Relaxed crystal structures

Fe2Ni3Pt3 (Pmmm), relaxed in r2SCAN:
{"group": "Pmmm", "cell": {"a": 3.774, "b": 3.781, "c": 7.251}, "sites": [["Pt", "1e", 0, 0.5, 0], ["Pt", "1b", 0.5, 0, 0], ["Fe", "2q", 0, 0, 0.2572], ["Ni", "2t", 0.5, 0.5, 0.2553], ["Pt", "1g", 0, 0.5, 0.5], ["Ni", "1d", 0.5, 0, 0.5]]}

Fe2Pd3Pt3 (Pmmm), relaxed in r2SCAN:
{"group": "Pmmm", "cell": {"a": 3.896, "b": 3.867, "c": 7.72}, "sites": [["Pt", "1e", 0, 0.5, 0], ["Pt", "1b", 0.5, 0, 0], ["Fe", "2q", 0, 0, 0.2497], ["Pd", "2t", 0.5, 0.5, 0.251], ["Pt", "1g", 0, 0.5, 0.5], ["Pd", "1d", 0.5, 0, 0.5]]}

Fe2Ni2PdPt3 (Pmmm), relaxed in r2SCAN:
{"group": "Pmmm", "cell": {"a": 3.862, "b": 3.844, "c": 7.251}, "sites": [["Pt", "1e", 0, 0.5, 0], ["Pt", "1b", 0.5, 0, 0], ["Fe", "2q", 0, 0, 0.2504], ["Ni", "2t", 0.5, 0.5, 0.2498], ["Pt", "1g", 0, 0.5, 0.5], ["Pd", "1d", 0.5, 0, 0.5]]}

Fe2NiPd2Pt3 (Pmmm), relaxed in r2SCAN:
{"group": "Pmmm", "cell": {"a": 3.892, "b": 3.75, "c": 7.688}, "sites": [["Pt", "1e", 0, 0.5, 0], ["Pt", "1b", 0.5, 0, 0], ["Fe", "2q", 0, 0, 0.2545], ["Pd", "2t", 0.5, 0.5, 0.2584], ["Pt", "1g", 0, 0.5, 0.5], ["Ni", "1d", 0.5, 0, 0.5]]}

FeCoPt (P-3m1), relaxed in r2SCAN:
{"group": "P-3m1", "cell": {"a": 4.201, "c": 5.16}, "sites": [["Fe", "1a", 0, 0, 0], ["Fe", "1b", 0, 0, 0.5], ["Pt", "2d", "1/3", "2/3", 0.1621], ["Co", "2d", "1/3", "2/3", 0.6522]]}

Fe2NiPd2Pt3 (Pmm2), relaxed in r2SCAN:
{"group": "Pmm2", "cell": {"a": 3.885, "b": 3.86, "c": 7.472}, "sites": [["Pt", "1b", 0, 0.5, 0], ["Pt", "1c", 0.5, 0, 0.0014], ["Fe", "1a", 0, 0, 0.2393], ["Ni", "1d", 0.5, 0.5, 0.2389], ["Pt", "1b", 0, 0.5, 0.4768], ["Pd", "1c", 0.5, 0, 0.4775], ["Fe", "1a", 0, 0, 0.7391], ["Pd", "1d", 0.5, 0.5, 0.7379]]}
